Relaxed structures from a DFT study of the reaction Zn (adatom) + Ga (top layer) → Zn (top layer) + Ga (adatom) (an adatom's exchange into the top layer) on clean GaP(110)

They can include metastable forms and reference structures, such as a clean host or a free molecule. Learned potentials proposed many of the starting structures, and made any amorphous part.

A slab (Ga30H12P30Zn), relaxed in r2SCAN+rVV10 with the first 24 atoms held:
73
Lattice="11.5332 0 0 0 10.8736 0 0 0 25" pbc="T T F"
H 1.922 3.625 6
H 5.767 3.625 6
H 9.611 3.625 6
H 1.922 9.062 6
H 5.767 9.062 6
H 9.611 9.062 6
H 0 0.534 6.114
H 3.844 0.534 6.114
H 7.689 0.534 6.114
H 0 5.97 6.114
H 3.844 5.97 6.114
H 7.689 5.97 6.114
P 0 1.359 7.282
P 3.844 1.359 7.282
P 7.689 1.359 7.282
Ga 1.922 2.718 7.282
Ga 5.767 2.718 7.282
Ga 9.611 2.718 7.282
P 0 6.796 7.282
P 3.844 6.796 7.282
P 7.689 6.796 7.282
Ga 1.922 8.155 7.282
Ga 5.767 8.155 7.282
Ga 9.611 8.155 7.282
P 1.924 4.025 9.206
P 5.77 4.012 9.219
P 9.606 4.014 9.217
Ga 3.853 5.376 9.18
Ga 7.688 5.378 9.181
Ga 11.526 5.374 9.178
P 1.923 9.445 9.209
P 5.769 9.447 9.222
P 9.608 9.449 9.223
Ga 0.002 10.803 9.167
Ga 3.843 10.806 9.174
Ga 7.686 10.811 9.179
P 0.002 1.3 11.096
P 3.843 1.284 11.116
P 7.682 1.279 11.131
Ga 9.602 2.648 11.114
Ga 1.931 2.665 11.1
Ga 5.76 2.656 11.127
P 3.856 6.711 11.126
P 7.692 6.699 11.141
P 11.527 6.706 11.123
Ga 1.925 8.058 11.093
Ga 5.772 8.08 11.123
Ga 9.611 8.077 11.122
P 1.929 4.085 13.006
P 1.928 9.387 12.999
Ga 0.042 10.776 13
P 5.74 4.025 13.067
P 9.631 4.005 13.057
Ga -0.001 5.436 13.148
Ga 7.686 5.362 13.133
P 5.76 9.454 13.054
P 9.62 9.452 13.058
Ga 3.809 10.785 13.062
Ga 7.689 10.797 13.095
Ga 3.839 5.467 13.169
Ga 1.998 2.361 14.498
Ga 5.775 2.259 14.566
Ga 9.556 2.259 14.576
Ga 5.74 7.71 14.599
Ga 9.617 7.686 14.586
Ga 1.891 8.011 14.964
P 3.819 1.122 15.138
P 0.076 1.188 15.061
P 7.678 1.088 15.187
P 0.004 6.588 15.181
P 3.806 6.64 15.212
P 7.676 6.575 15.163
Zn 1.369 10.157 15.991

A slab (Ga30H12P30Zn), relaxed in r2SCAN+rVV10 with the first 24 atoms held:
73
Lattice="11.5332 0 0 0 10.8736 0 0 0 25" pbc="T T F"
H 1.922 3.625 6
H 5.767 3.625 6
H 9.611 3.625 6
H 1.922 9.062 6
H 5.767 9.062 6
H 9.611 9.062 6
H 0 0.534 6.114
H 3.844 0.534 6.114
H 7.689 0.534 6.114
H 0 5.97 6.114
H 3.844 5.97 6.114
H 7.689 5.97 6.114
P 0 1.359 7.282
P 3.844 1.359 7.282
P 7.689 1.359 7.282
Ga 1.922 2.718 7.282
Ga 5.767 2.718 7.282
Ga 9.611 2.718 7.282
P 0 6.796 7.282
P 3.844 6.796 7.282
P 7.689 6.796 7.282
Ga 1.922 8.155 7.282
Ga 5.767 8.155 7.282
Ga 9.611 8.155 7.282
P 1.918 4.011 9.223
P 5.767 4.009 9.206
P 9.616 4.011 9.223
Ga 0 5.377 9.18
Ga 3.845 5.367 9.17
Ga 7.688 5.368 9.171
P 1.917 9.448 9.22
P 9.616 9.448 9.22
P 5.767 9.463 9.204
Ga 0 10.815 9.183
Ga 3.834 10.811 9.178
Ga 7.699 10.811 9.179
P 0 1.257 11.148
P 3.832 1.272 11.122
P 7.702 1.273 11.122
Ga 1.917 2.641 11.124
Ga 5.767 2.616 11.084
Ga 9.617 2.642 11.124
P -0.001 6.717 11.133
P 3.846 6.731 11.105
P 7.687 6.729 11.108
Ga 1.92 8.089 11.124
Ga 5.768 8.103 11.096
Ga 9.611 8.09 11.126
P 5.767 3.944 12.986
Ga 3.888 5.339 13.023
Ga 7.646 5.34 13.032
P 5.768 9.541 12.991
P 1.931 4.017 13.057
P 9.602 4.018 13.056
Ga 0 5.36 13.095
P 1.95 9.443 13.074
P 9.583 9.445 13.075
Ga 0 10.79 13.145
Ga 3.843 0.022 13.16
Ga 7.69 0.025 13.162
Ga 5.777 7.822 14.478
Ga 1.938 2.263 14.595
Ga 9.594 2.266 14.596
Ga 1.894 7.682 14.586
Ga 9.63 7.681 14.584
Ga 5.764 2.59 14.965
P 3.928 6.589 15.094
P 7.61 6.577 15.106
P -0.001 1.141 15.167
P 3.867 1.185 15.197
P 7.664 1.19 15.2
P 11.531 6.514 15.194
Zn 5.698 4.819 15.959

A slab (Ga30H12P30Zn), relaxed in r2SCAN+rVV10 with the first 24 atoms held:
73
Lattice="11.5332 0 0 0 10.8736 0 0 0 22.5" pbc="T T F"
H 1.922 3.625 6
H 5.767 3.625 6
H 9.611 3.625 6
H 1.922 9.062 6
H 5.767 9.062 6
H 9.611 9.062 6
H 0 0.534 6.114
H 3.844 0.534 6.114
H 7.689 0.534 6.114
H 0 5.97 6.114
H 3.844 5.97 6.114
H 7.689 5.97 6.114
P 0 1.359 7.282
P 3.844 1.359 7.282
P 7.689 1.359 7.282
Ga 1.922 2.718 7.282
Ga 5.767 2.718 7.282
Ga 9.611 2.718 7.282
P 0 6.796 7.282
P 3.844 6.796 7.282
P 7.689 6.796 7.282
Ga 1.922 8.155 7.282
Ga 5.767 8.155 7.282
Ga 9.611 8.155 7.282
P 1.924 4.025 9.206
P 5.771 4.012 9.219
P 9.606 4.013 9.217
Ga 3.853 5.376 9.181
Ga 7.688 5.379 9.181
Ga 11.526 5.374 9.178
P 1.923 9.445 9.209
P 5.769 9.447 9.222
P 9.608 9.449 9.223
Ga 0.002 10.803 9.167
Ga 3.843 10.806 9.174
Ga 7.687 10.812 9.179
P 0.002 1.299 11.096
P 3.843 1.283 11.117
P 7.682 1.279 11.131
Ga 9.602 2.647 11.115
Ga 1.931 2.665 11.1
Ga 5.76 2.656 11.127
P 3.855 6.712 11.126
P 7.691 6.699 11.141
P 11.526 6.706 11.123
Ga 1.924 8.059 11.094
Ga 5.772 8.08 11.123
Ga 9.61 8.077 11.123
P 1.93 4.086 13.006
P 1.928 9.387 13
Ga 0.043 10.776 13
P 5.74 4.025 13.067
P 9.631 4.004 13.058
Ga -0.001 5.436 13.149
Ga 7.687 5.361 13.135
P 5.76 9.454 13.055
P 9.621 9.452 13.059
Ga 3.81 10.785 13.063
Ga 7.69 10.797 13.096
Ga 3.839 5.468 13.169
Ga 1.998 2.361 14.499
Ga 5.774 2.259 14.566
Ga 9.554 2.259 14.576
Ga 5.739 7.71 14.599
Ga 9.617 7.685 14.586
Ga 1.89 8.013 14.968
P 3.819 1.122 15.14
P 0.076 1.19 15.061
P 7.677 1.088 15.188
P 0.004 6.588 15.181
P 3.806 6.641 15.213
P 7.676 6.575 15.163
Zn 1.362 10.156 15.991

A slab (Ga30H12P30Zn), relaxed in r2SCAN+rVV10 with the first 24 atoms held:
73
Lattice="11.5332 0 0 0 10.8736 0 0 0 22.5" pbc="T T F"
H 1.922 3.625 6
H 5.767 3.625 6
H 9.611 3.625 6
H 1.922 9.062 6
H 5.767 9.062 6
H 9.611 9.062 6
H 0 0.534 6.114
H 3.844 0.534 6.114
H 7.689 0.534 6.114
H 0 5.97 6.114
H 3.844 5.97 6.114
H 7.689 5.97 6.114
P 0 1.359 7.282
P 3.844 1.359 7.282
P 7.689 1.359 7.282
Ga 1.922 2.718 7.282
Ga 5.767 2.718 7.282
Ga 9.611 2.718 7.282
P 0 6.796 7.282
P 3.844 6.796 7.282
P 7.689 6.796 7.282
Ga 1.922 8.155 7.282
Ga 5.767 8.155 7.282
Ga 9.611 8.155 7.282
P 1.929 4.005 9.223
P 5.757 4.01 9.223
P 9.614 4.031 9.198
Ga 0.019 5.371 9.175
Ga 3.839 5.377 9.182
Ga 7.676 5.366 9.172
P 1.93 9.449 9.222
P 5.758 9.449 9.219
P 9.611 9.445 9.212
Ga 0.004 10.806 9.174
Ga 3.843 10.823 9.19
Ga 7.686 10.802 9.166
P 0.007 1.312 11.096
P 3.836 1.284 11.147
P 7.688 1.306 11.088
Ga 5.752 2.654 11.133
Ga 9.614 2.672 11.088
P 0.023 6.707 11.12
P 7.666 6.693 11.121
Ga 9.609 8.018 11.066
Ga 1.938 8.08 11.122
Ga 5.756 8.068 11.108
Ga 1.93 2.687 11.163
P 3.845 6.68 11.154
P 9.613 9.411 12.948
P 9.619 4.12 12.975
P 1.923 9.471 13.045
P 5.771 9.451 13.024
Ga 7.71 10.784 12.99
Ga 11.511 10.806 13.01
P 1.89 3.964 13.136
P 5.781 3.971 13.11
Ga 0.047 5.431 13.141
Ga 3.856 10.825 13.136
Ga 3.814 5.321 13.152
Ga 7.666 5.426 13.151
Ga 9.61 2.399 14.447
Ga 5.681 2.184 14.624
Ga 1.919 7.724 14.575
Ga 5.761 7.719 14.568
Zn 2.025 2.221 14.663
Ga 9.601 7.91 14.793
P 11.412 1.145 15.082
P 7.788 1.152 15.058
P 3.841 6.588 15.163
P 7.688 6.621 15.187
P 11.523 6.63 15.183
P 3.866 0.984 15.263
Ga 9.704 10.314 15.79
